Relaxed structures: Im-3m Nb(110) on P6/mmm LaCu2(10-11)

6 cells of Nb(110) on 2 of LaCu2(10-11), with [1-1-1] along [11-2-3]; the film is strained by +2.0% and −2.5% in the plane and +0.2% along its normal. The learned potential PET-MAD placed the film on the substrate, for up to three pairs of terminations. DFT then relaxed up to 6 Å on each side of the interface, with the rest of the substrate held and the rest of the film rigid, and the same atoms of each slab alone.

The interface (Cu20La10Nb30), relaxed in r2SCAN+rVV10:
60
Lattice="-2.1417 5.3449 0 -6.425 -5.3449 0 0 0 35.84" pbc="T T F"
Cu -4.29 -3.041 6.721
Cu -2.149 2.304 6.721
La -6.43 -5.213 6.843
La -4.289 0.132 6.843
Cu -6.432 -2.09 7.34
Cu -4.291 3.255 7.34
Cu -6.423 -0.136 8.926
Cu -2.14 -0.136 8.926
La -4.284 -2.408 9.559
La -2.142 2.937 9.559
Cu -6.424 -4.62 9.859
Cu -4.282 0.725 9.859
Cu -6.425 -2.906 11.682
Cu -4.283 2.439 11.682
La -6.425 0.196 12.127
La -2.142 0.196 12.127
Cu -4.283 -2.047 12.572
Cu -2.142 3.297 12.572
Cu -4.251 -0.217 14.241
Cu -2.148 5.114 14.254
La -6.423 -2.511 14.798
La -4.256 2.85 14.793
Cu -6.414 0.632 15.13
Cu -2.118 0.698 15.23
Cu -4.335 -3.154 17.027
La -4.26 -0.024 17.212
La -2.131 5.23 17.261
Cu -2.064 2.156 17.55
Cu -4.399 3.022 17.868
Cu -6.288 -2.129 17.986
Nb -6.239 1.911 19.797
Nb -6.949 -3.549 19.996
Nb -2.273 -0.772 20.035
Nb -3.363 1.859 19.993
Nb -7.944 -0.818 20.051
Nb -5.121 -0.772 20.068
Nb -3.178 -2.151 22.262
Nb -6.014 -2.142 22.269
Nb -7.094 0.547 22.281
Nb -4.25 0.539 22.305
Nb -1.4 0.537 22.307
Nb -2.45 3.209 22.292
Nb -6.922 -3.469 24.619
Nb -7.993 -0.796 24.619
Nb -5.137 -0.796 24.619
Nb -2.282 -0.796 24.619
Nb -6.208 1.876 24.619
Nb -3.353 1.876 24.619
Nb -6.031 -2.134 26.963
Nb -3.176 -2.134 26.963
Nb -7.102 0.539 26.963
Nb -4.247 0.539 26.963
Nb -1.391 0.539 26.963
Nb -2.462 3.211 26.963
Nb -6.922 -3.473 29.189
Nb -7.993 -0.8 29.189
Nb -5.138 -0.8 29.189
Nb -2.282 -0.8 29.189
Nb -6.209 1.872 29.189
Nb -3.353 1.872 29.189

The strained slab of Im-3m Nb(110) alone (Nb30), relaxed in r2SCAN+rVV10:
30
Lattice="-2.1417 5.3449 0 -6.425 -5.3449 0 0 0 22.4" pbc="T T F"
Nb -6.943 -3.489 6.629
Nb -8.014 -0.817 6.629
Nb -5.159 -0.817 6.629
Nb -2.303 -0.817 6.629
Nb -6.229 1.855 6.629
Nb -3.374 1.855 6.629
Nb -6.052 -2.151 8.86
Nb -3.196 -2.151 8.86
Nb -7.123 0.521 8.86
Nb -4.267 0.521 8.86
Nb -1.411 0.521 8.86
Nb -2.482 3.194 8.86
Nb -6.943 -3.486 11.201
Nb -8.014 -0.813 11.201
Nb -5.158 -0.813 11.201
Nb -2.302 -0.813 11.201
Nb -6.229 1.859 11.201
Nb -3.373 1.859 11.201
Nb -6.052 -2.151 13.545
Nb -3.197 -2.151 13.545
Nb -7.123 0.521 13.545
Nb -4.267 0.521 13.545
Nb -1.412 0.521 13.545
Nb -2.483 3.194 13.545
Nb -6.943 -3.49 15.771
Nb -8.014 -0.817 15.771
Nb -5.158 -0.817 15.771
Nb -2.303 -0.817 15.771
Nb -6.229 1.855 15.771
Nb -3.374 1.855 15.771
